Relaxed structures from a DFT study of Hf on Rh's site at the 1/2⟨110⟩ 60° dislocation in Rh (Fm-3m)

They can include metastable forms and reference structures, such as a clean host or a free molecule. Learned potentials proposed many of the starting structures, and made any amorphous part.

The defect in the dipole's cell (HfRh629), relaxed in PBEsol with the first 426 atoms held:
630
Lattice="40.6923 0 -0.6684 1.2043 26.2167 0.6924 0 0 8.0214" pbc="T T T"
Rh 19.523 1.009 -0.283
Rh 24.29 0.858 -0.246
Rh 25.884 3.016 -0.175
Rh 21.156 3.115 -0.21
Rh 22.783 5.244 -0.15
Rh 38.204 7.618 -0.202
Rh 30.61 3.037 -0.112
Rh 35.337 3.162 -0.056
Rh 27.461 5.187 -0.125
Rh 32.133 5.243 -0.098
Rh 36.815 5.379 -0.078
Rh 24.398 7.395 -0.107
Rh 29.011 7.377 -0.102
Rh 19.806 7.525 -0.113
Rh 33.62 7.463 -0.122
Rh 25.966 9.565 -0.075
Rh 21.406 9.667 -0.066
Rh 40.088 3.338 0.003
Rh 22.964 11.813 -0.026
Rh 24.514 13.964 0.006
Rh 23.121 18.385 0.141
Rh 2.021 7.829 0.24
Rh 22.22 22.829 0.285
Rh 23.88 24.935 0.37
Rh 0.868 5.543 0.703
Rh 2.701 1.299 0.774
Rh 7.524 1.367 0.937
Rh 4.237 3.482 0.891
Rh 17.13 1.117 1.041
Rh 12.33 1.321 1.006
Rh 9.119 3.534 1.036
Rh 40.47 7.722 1.049
Rh 21.91 0.917 1.071
Rh 23.523 3.05 1.142
Rh 18.78 3.206 1.115
Rh 13.991 3.427 1.091
Rh 5.761 5.64 1.101
Rh 28.246 3.013 1.191
Rh 25.124 5.201 1.198
Rh 29.797 5.202 1.227
Rh 20.435 5.313 1.179
Rh 34.471 5.305 1.249
Rh 15.682 5.508 1.171
Rh 10.679 5.668 1.161
Rh 22.096 7.448 1.227
Rh 26.704 7.371 1.234
Rh 31.317 7.41 1.23
Rh 35.918 7.533 1.186
Rh 17.535 7.624 1.223
Rh 13.092 7.872 1.235
Rh 32.972 3.09 1.255
Rh 37.709 3.246 1.306
Rh 39.172 5.462 1.281
Rh 8.712 7.89 1.279
Rh 23.683 9.601 1.267
Rh 28.251 9.561 1.252
Rh 19.139 9.757 1.275
Rh 14.644 9.988 1.295
Rh 10.167 10.113 1.344
Rh 25.233 11.763 1.299
Rh 20.701 11.896 1.32
Rh 16.198 12.118 1.341
Rh 4.257 7.856 1.431
Rh 5.706 10.07 1.444
Rh 7.198 12.293 1.428
Rh 11.697 12.292 1.371
Rh 22.263 14.033 1.359
Rh 17.765 14.255 1.383
Rh 13.247 14.443 1.402
Rh 8.709 14.504 1.432
Rh 19.325 16.389 1.43
Rh 14.805 16.59 1.442
Rh 2.382 25.305 1.436
Rh 2.685 12.212 1.54
Rh 4.172 14.444 1.496
Rh 5.676 16.668 1.478
Rh 10.244 16.691 1.451
Rh 20.916 18.511 1.486
Rh 16.405 18.732 1.489
Rh 7.199 18.879 1.478
Rh 11.812 18.861 1.483
Rh 22.987 20.644 1.546
Rh 18.137 20.854 1.539
Rh 4.077 21.012 1.474
Rh 13.427 21.012 1.526
Rh 8.749 21.069 1.501
Rh 5.6 23.218 1.488
Rh 7.151 25.407 1.544
Rh 1.209 9.975 1.613
Rh 19.818 22.943 1.608
Rh 15.054 23.141 1.586
Rh 10.326 23.24 1.551
Rh 11.919 25.398 1.622
Rh 21.478 25.03 1.687
Rh 16.687 25.248 1.658
Rh 0.304 1.219 2.051
Rh 1.797 3.434 2.077
Rh 5.11 1.342 2.204
Rh 9.931 1.367 2.315
Rh 6.673 3.512 2.323
Rh 3.327 5.594 2.303
Rh 24.29 0.858 2.428
Rh 19.523 1.009 2.391
Rh 14.732 1.227 2.363
Rh 16.392 3.313 2.441
Rh 11.568 3.517 2.406
Rh 25.884 3.016 2.499
Rh 21.156 3.115 2.464
Rh 22.783 5.244 2.524
Rh 27.461 5.187 2.549
Rh 18.073 5.403 2.511
Rh 13.223 5.612 2.504
Rh 8.193 5.663 2.482
Rh 38.204 7.618 2.472
Rh 30.61 3.037 2.562
Rh 35.337 3.162 2.617
Rh 32.133 5.243 2.576
Rh 36.815 5.379 2.596
Rh 24.398 7.395 2.567
Rh 29.011 7.377 2.572
Rh 19.806 7.525 2.561
Rh 33.62 7.463 2.552
Rh 15.296 7.746 2.563
Rh 10.905 7.923 2.589
Rh 25.966 9.565 2.599
Rh 21.406 9.667 2.608
Rh 16.886 9.868 2.619
Rh 22.964 11.813 2.648
Rh 40.088 3.338 2.677
Rh 6.492 7.859 2.666
Rh 7.936 10.096 2.723
Rh 12.404 10.082 2.652
Rh 18.446 12.002 2.666
Rh 13.949 12.223 2.691
Rh 9.446 12.31 2.731
Rh 24.514 13.964 2.68
Rh 20.013 14.139 2.709
Rh 15.511 14.36 2.73
Rh 4.946 12.263 2.812
Rh 6.442 14.485 2.795
Rh 10.978 14.492 2.751
Rh 21.568 16.268 2.755
Rh 17.072 16.499 2.775
Rh 7.96 16.694 2.798
Rh 12.528 16.655 2.783
Rh 23.121 18.385 2.815
Rh 18.676 18.633 2.826
Rh 4.893 18.845 2.82
Rh 14.114 18.809 2.823
Rh 9.506 18.885 2.816
Rh 6.413 21.054 2.822
Rh 3.238 23.165 2.794
Rh 4.764 25.371 2.82
Rh 2.021 7.829 2.913
Rh 3.464 10.04 2.855
Rh 20.527 20.749 2.879
Rh 15.775 20.943 2.871
Rh 11.086 21.055 2.852
Rh 17.43 23.051 2.935
Rh 7.963 23.243 2.859
Rh 12.687 23.206 2.908
Rh 9.538 25.418 2.928
Rh 22.22 22.829 2.959
Rh 23.88 24.935 3.044
Rh 19.08 25.14 3.009
Rh 14.3 25.339 2.979
Rh 2.701 1.299 3.447
Rh 0.868 5.543 3.376
Rh 7.524 1.367 3.611
Rh 4.237 3.482 3.565
Rh 21.91 0.917 3.744
Rh 17.13 1.117 3.714
Rh 12.33 1.321 3.679
Rh 9.119 3.534 3.71
Rh 40.47 7.722 3.722
Rh 23.523 3.05 3.816
Rh 18.78 3.206 3.788
Rh 13.991 3.427 3.765
Rh 15.682 5.508 3.845
Rh 5.761 5.64 3.775
Rh 10.679 5.668 3.835
Rh 28.247 3.013 3.864
Rh 32.972 3.09 3.929
Rh 25.124 5.201 3.871
Rh 29.797 5.202 3.901
Rh 20.435 5.313 3.852
Rh 34.471 5.305 3.923
Rh 22.096 7.448 3.901
Rh 26.704 7.371 3.908
Rh 31.317 7.41 3.904
Rh 35.918 7.533 3.86
Rh 17.535 7.624 3.897
Rh 13.092 7.872 3.909
Rh 23.683 9.601 3.941
Rh 28.251 9.561 3.926
Rh 19.139 9.757 3.949
Rh 37.709 3.246 3.98
Rh 39.172 5.462 3.955
Rh 8.712 7.89 3.953
Rh 14.644 9.988 3.969
Rh 10.167 10.113 4.018
Rh 25.233 11.763 3.972
Rh 20.7 11.896 3.994
Rh 16.198 12.118 4.015
Rh 11.697 12.292 4.044
Rh 22.263 14.033 4.033
Rh 4.257 7.856 4.105
Rh 5.706 10.07 4.117
Rh 7.198 12.293 4.102
Rh 17.765 14.255 4.057
Rh 13.247 14.443 4.076
Rh 8.709 14.504 4.106
Rh 19.325 16.389 4.104
Rh 14.805 16.59 4.116
Rh 10.244 16.691 4.125
Rh 4.077 21.012 4.148
Rh 2.382 25.305 4.11
Rh 2.685 12.212 4.213
Rh 4.172 14.444 4.17
Rh 5.676 16.668 4.152
Rh 20.916 18.511 4.16
Rh 16.405 18.732 4.162
Rh 7.199 18.879 4.152
Rh 11.812 18.861 4.156
Rh 22.987 20.644 4.22
Rh 18.137 20.854 4.213
Rh 13.427 21.012 4.2
Rh 8.749 21.069 4.175
Rh 5.6 23.218 4.161
Rh 10.326 23.24 4.225
Rh 7.151 25.407 4.217
Rh 1.209 9.975 4.286
Rh 19.818 22.943 4.282
Rh 15.054 23.141 4.26
Rh 16.687 25.248 4.332
Rh 11.919 25.398 4.295
Rh 21.478 25.03 4.36
Rh 0.304 1.219 4.725
Rh 1.797 3.434 4.751
Rh 5.11 1.342 4.877
Rh 14.732 1.227 5.036
Rh 9.931 1.367 4.989
Rh 6.672 3.512 4.996
Rh 3.327 5.594 4.977
Rh 24.29 0.858 5.102
Rh 19.523 1.009 5.065
Rh 21.156 3.115 5.138
Rh 16.392 3.313 5.115
Rh 11.568 3.517 5.079
Rh 38.204 7.618 5.146
Rh 25.884 3.016 5.173
Rh 30.61 3.037 5.236
Rh 22.783 5.244 5.198
Rh 27.461 5.187 5.223
Rh 32.133 5.243 5.25
Rh 18.073 5.403 5.184
Rh 13.223 5.612 5.177
Rh 8.193 5.663 5.156
Rh 24.398 7.395 5.241
Rh 29.011 7.377 5.246
Rh 19.806 7.525 5.234
Rh 33.62 7.463 5.226
Rh 15.296 7.746 5.237
Rh 35.337 3.162 5.291
Rh 40.088 3.338 5.35
Rh 36.815 5.379 5.27
Rh 6.492 7.859 5.34
Rh 10.905 7.923 5.263
Rh 25.966 9.565 5.272
Rh 21.406 9.667 5.282
Rh 16.886 9.868 5.293
Rh 12.404 10.082 5.325
Rh 22.964 11.813 5.321
Rh 18.446 12.002 5.34
Rh 7.936 10.096 5.397
Rh 13.949 12.223 5.365
Rh 9.446 12.31 5.404
Rh 24.514 13.964 5.353
Rh 20.013 14.139 5.382
Rh 15.511 14.36 5.403
Rh 10.978 14.492 5.425
Rh 21.568 16.268 5.429
Rh 17.072 16.499 5.448
Rh 3.464 10.04 5.529
Rh 4.946 12.263 5.486
Rh 6.442 14.485 5.469
Rh 7.96 16.694 5.472
Rh 12.528 16.655 5.456
Rh 23.121 18.385 5.488
Rh 18.676 18.633 5.5
Rh 4.893 18.845 5.494
Rh 14.114 18.809 5.497
Rh 9.506 18.885 5.49
Rh 15.775 20.943 5.544
Rh 6.413 21.054 5.496
Rh 11.086 21.055 5.526
Rh 3.238 23.165 5.468
Rh 7.963 23.243 5.533
Rh 4.764 25.371 5.494
Rh 2.021 7.829 5.587
Rh 20.527 20.749 5.552
Rh 22.22 22.829 5.633
Rh 17.43 23.051 5.608
Rh 12.687 23.206 5.582
Rh 9.538 25.418 5.602
Rh 23.88 24.935 5.718
Rh 19.08 25.14 5.682
Rh 14.3 25.339 5.653
Rh 0.868 5.543 6.05
Rh 2.701 1.299 6.121
Rh 4.237 3.482 6.239
Rh 7.524 1.367 6.284
Rh 21.91 0.917 6.418
Rh 17.13 1.117 6.388
Rh 12.33 1.321 6.353
Rh 13.991 3.427 6.438
Rh 9.119 3.534 6.383
Rh 5.761 5.64 6.449
Rh 40.47 7.722 6.396
Rh 23.523 3.05 6.489
Rh 28.247 3.013 6.538
Rh 18.78 3.206 6.462
Rh 25.124 5.201 6.545
Rh 20.435 5.313 6.526
Rh 15.682 5.508 6.518
Rh 10.679 5.668 6.509
Rh 35.918 7.533 6.533
Rh 32.972 3.09 6.603
Rh 29.797 5.202 6.575
Rh 34.471 5.305 6.596
Rh 39.172 5.462 6.629
Rh 22.096 7.448 6.574
Rh 26.704 7.371 6.581
Rh 31.317 7.41 6.577
Rh 17.535 7.624 6.571
Rh 8.712 7.89 6.627
Rh 13.092 7.872 6.583
Rh 23.683 9.601 6.614
Rh 28.251 9.561 6.599
Rh 19.139 9.757 6.622
Rh 14.644 9.988 6.643
Rh 25.233 11.763 6.646
Rh 37.709 3.246 6.654
Rh 10.167 10.113 6.691
Rh 20.701 11.896 6.667
Rh 16.198 12.118 6.689
Rh 11.697 12.292 6.718
Rh 22.263 14.033 6.706
Rh 17.765 14.255 6.731
Rh 4.257 7.856 6.778
Rh 5.706 10.071 6.791
Rh 7.198 12.293 6.775
Rh 4.172 14.444 6.843
Rh 13.247 14.443 6.75
Rh 8.709 14.504 6.78
Rh 19.325 16.389 6.778
Rh 14.805 16.59 6.79
Rh 5.676 16.668 6.826
Rh 10.244 16.691 6.799
Rh 20.916 18.511 6.834
Rh 16.405 18.732 6.836
Rh 7.199 18.879 6.826
Rh 11.812 18.861 6.83
Rh 4.077 21.012 6.821
Rh 8.749 21.069 6.848
Rh 5.6 23.218 6.835
Rh 2.382 25.305 6.784
Rh 2.685 12.212 6.887
Rh 22.987 20.644 6.893
Rh 18.137 20.854 6.886
Rh 13.427 21.012 6.874
Rh 15.054 23.141 6.934
Rh 10.326 23.24 6.898
Rh 7.151 25.407 6.891
Rh 1.209 9.975 6.96
Rh 19.818 22.943 6.956
Rh 21.478 25.03 7.035
Rh 16.687 25.248 7.006
Rh 11.919 25.398 6.969
Rh 0.304 1.219 7.398
Rh 1.797 3.434 7.424
Rh 5.11 1.342 7.551
Rh 14.732 1.227 7.71
Rh 9.931 1.367 7.662
Rh 6.672 3.512 7.67
Rh 3.327 5.594 7.651
Rh 16.392 3.313 7.788
Rh 11.568 3.517 7.753
Rh 8.193 5.663 7.829
Rh 18.073 5.403 7.858
Rh 13.223 5.612 7.851
Rh 15.296 7.746 7.911
Rh 10.905 7.924 7.936
Rh 6.492 7.859 8.014
Rh 16.886 9.868 7.967
Rh 12.404 10.082 7.999
Rh 18.446 12.002 8.014
Rh 13.949 12.223 8.038
Rh 7.936 10.096 8.07
Rh 9.446 12.31 8.078
Rh 20.013 14.139 8.057
Rh 15.511 14.36 8.078
Rh 6.442 14.485 8.143
Rh 10.978 14.492 8.1
Rh 21.568 16.268 8.102
Rh 17.072 16.499 8.123
Rh 7.96 16.694 8.146
Rh 12.528 16.655 8.131
Rh 3.238 23.165 8.142
Rh 3.464 10.04 8.202
Rh 4.946 12.263 8.16
Rh 18.676 18.633 8.174
Rh 4.893 18.845 8.168
Rh 14.114 18.809 8.171
Rh 9.506 18.885 8.164
Rh 20.527 20.749 8.227
Rh 15.775 20.943 8.219
Rh 6.413 21.054 8.171
Rh 11.086 21.055 8.2
Rh 7.963 23.243 8.207
Rh 4.764 25.371 8.168
Rh 17.43 23.051 8.283
Rh 12.687 23.206 8.256
Rh 14.3 25.339 8.327
Rh 9.538 25.418 8.276
Rh 19.08 25.14 8.357
Rh 39.641 9.874 -0.298
Rh 29.054 0.854 -0.175
Rh 35.098 9.697 -0.168
Rh 36.582 11.938 -0.226
Rh 33.528 14.043 -0.152
Rh 33.827 0.95 -0.068
Rh 30.534 9.586 -0.1
Rh 27.501 11.749 -0.054
Rh 32.039 11.808 -0.115
Rh 30.504 16.181 -0.051
Rh 38.599 1.123 0.004
Rh 29.012 13.96 -0.046
Rh 26.043 16.14 0.038
Rh 27.493 18.366 0.11
Rh 25.526 20.587 0.217
Rh 30.433 20.622 0.275
Rh 27.085 22.724 0.341
Rh 28.679 24.893 0.436
Rh 31.947 22.802 0.45
Rh 35.355 20.79 0.569
Rh 33.501 24.963 0.581
Rh 36.847 22.946 0.696
Rh 38.303 25.132 0.694
Rh 40.09 20.876 0.777
Rh 41.567 23.093 0.76
Rh 40.328 14.302 0.945
Rh 38.721 18.634 0.915
Rh 38.848 12.038 1.034
Rh 37.268 16.37 1.015
Rh 26.67 0.84 1.119
Rh 37.374 9.775 1.112
Rh 35.797 14.108 1.103
Rh 31.444 0.889 1.219
Rh 32.817 9.633 1.209
Rh 34.31 11.872 1.174
Rh 31.258 13.974 1.247
Rh 32.746 16.215 1.22
Hf 34.207 18.535 1.176
Rh 36.211 1.033 1.307
Rh 29.77 11.772 1.259
Rh 26.765 13.944 1.323
Rh 28.275 16.16 1.336
Rh 23.807 16.173 1.401
Rh 29.715 18.399 1.403
Rh 25.305 18.33 1.467
Rh 2.596 18.791 1.498
Rh 1.118 16.553 1.55
Rh 28.007 20.594 1.574
Rh 24.64 22.739 1.645
Rh 32.779 20.713 1.719
Rh 29.527 22.753 1.726
Rh 26.276 24.89 1.734
Rh 31.091 24.925 1.832
Rh 34.395 22.826 1.933
Rh 35.899 25.037 1.988
Rh 37.722 20.791 2.074
Rh 39.198 23.006 2.07
Rh 40.691 25.222 2.067
Rh 41 18.721 2.196
Rh 41.112 12.134 2.289
Rh 39.536 16.47 2.277
Rh 36.491 18.497 2.347
Rh 39.641 9.874 2.375
Rh 36.582 11.937 2.443
Rh 38.06 14.205 2.359
Rh 29.055 0.853 2.5
Rh 35.098 9.695 2.505
Rh 33.529 14.043 2.521
Rh 35.016 16.247 2.458
Rh 33.827 0.95 2.606
Rh 30.534 9.585 2.573
Rh 27.502 11.751 2.619
Rh 32.039 11.806 2.561
Rh 29.014 13.965 2.63
Rh 30.506 16.188 2.62
Rh 38.598 1.122 2.678
Rh 26.044 16.14 2.711
Rh 31.927 18.424 2.691
Rh 3.396 16.62 2.844
Rh 27.494 18.364 2.779
Rh 1.741 20.951 2.797
Rh 1.903 14.383 2.885
Rh 25.526 20.587 2.892
Rh 30.417 20.624 2.958
Rh 27.084 22.724 3.014
Rh 28.679 24.893 3.11
Rh 31.955 22.803 3.157
Rh 35.306 20.698 3.268
Rh 33.504 24.964 3.256
Rh 40.089 20.878 3.449
Rh 36.803 22.907 3.362
Rh 41.566 23.093 3.434
Rh 38.297 25.126 3.368
Rh 40.328 14.301 3.618
Rh 38.74 18.631 3.602
Rh 38.849 12.037 3.707
Rh 37.272 16.363 3.699
Rh 26.67 0.84 3.793
Rh 37.374 9.779 3.788
Rh 34.308 11.861 3.847
Rh 35.801 14.08 3.791
Rh 31.442 0.89 3.893
Rh 32.817 9.631 3.883
Rh 29.769 11.77 3.933
Rh 31.269 13.992 3.919
Rh 32.754 16.22 3.88
Rh 34.198 18.398 3.852
Rh 36.209 1.031 3.98
Rh 26.765 13.944 3.997
Rh 28.273 16.157 4.01
Rh 23.807 16.173 4.074
Rh 25.305 18.33 4.142
Rh 29.692 18.406 4.094
Rh 1.119 16.553 4.223
Rh 2.596 18.791 4.174
Rh 27.996 20.597 4.249
Rh 24.638 22.74 4.318
Rh 32.861 20.65 4.384
Rh 29.524 22.75 4.401
Rh 26.276 24.89 4.408
Rh 31.091 24.92 4.508
Rh 34.393 22.816 4.6
Rh 37.72 20.784 4.748
Rh 39.19 23.005 4.741
Rh 35.9 25.031 4.661
Rh 40.689 25.221 4.74
Rh 40.995 18.721 4.872
Rh 39.642 9.874 5.049
Rh 41.113 12.134 4.963
Rh 38.068 14.203 5.032
Rh 39.542 16.463 4.951
Rh 36.45 18.514 5.024
Rh 36.581 11.943 5.12
Rh 35.012 16.263 5.131
Rh 29.054 0.854 5.172
Rh 30.534 9.586 5.247
Rh 35.098 9.694 5.18
Rh 32.038 11.81 5.234
Rh 33.529 14.04 5.197
Rh 33.827 0.95 5.279
Rh 27.502 11.75 5.293
Rh 29.016 13.963 5.302
Rh 30.509 16.19 5.293
Rh 31.953 18.409 5.327
Rh 38.598 1.123 5.351
Rh 26.042 16.14 5.385
Rh 3.396 16.619 5.518
Rh 27.495 18.364 5.458
Rh 1.744 20.951 5.471
Rh 1.904 14.382 5.559
Rh 25.516 20.588 5.566
Rh 30.43 20.617 5.626
Rh 27.082 22.723 5.689
Rh 31.961 22.776 5.813
Rh 28.678 24.893 5.784
Rh 35.308 20.707 5.95
Rh 33.501 24.962 5.925
Rh 36.808 22.91 6.038
Rh 38.297 25.127 6.04
Rh 40.091 20.88 6.124
Rh 41.567 23.093 6.107
Rh 38.735 18.633 6.248
Rh 40.329 14.3 6.295
Rh 38.849 12.035 6.383
Rh 35.803 14.088 6.444
Rh 37.274 16.365 6.362
Rh 26.67 0.841 6.467
Rh 37.374 9.778 6.458
Rh 34.308 11.865 6.522
Rh 34.204 18.409 6.509
Rh 31.444 0.888 6.566
Rh 32.817 9.632 6.557
Rh 29.769 11.77 6.605
Rh 31.267 13.994 6.596
Rh 32.753 16.224 6.569
Rh 36.211 1.033 6.654
Rh 26.764 13.943 6.67
Rh 23.806 16.173 6.748
Rh 28.272 16.154 6.684
Rh 29.696 18.398 6.741
Rh 25.304 18.329 6.813
Rh 2.595 18.791 6.844
Rh 1.12 16.552 6.899
Rh 28.002 20.596 6.923
Rh 24.639 22.739 6.993
Rh 32.878 20.654 7.079
Rh 29.527 22.75 7.072
Rh 26.275 24.89 7.082
Rh 31.088 24.926 7.176
Rh 34.383 22.838 7.273
Rh 35.9 25.034 7.333
Rh 37.737 20.795 7.424
Rh 39.201 23.012 7.413
Rh 40.694 25.224 7.414
Rh 40.999 18.72 7.547
Rh 41.113 12.134 7.637
Rh 39.537 16.47 7.624
Rh 38.062 14.205 7.706
Rh 36.483 18.527 7.675
Rh 35.013 16.273 7.803
Rh 31.931 18.398 7.995
Rh 1.741 20.951 8.145
Rh 1.904 14.382 8.233
Rh 3.396 16.62 8.192
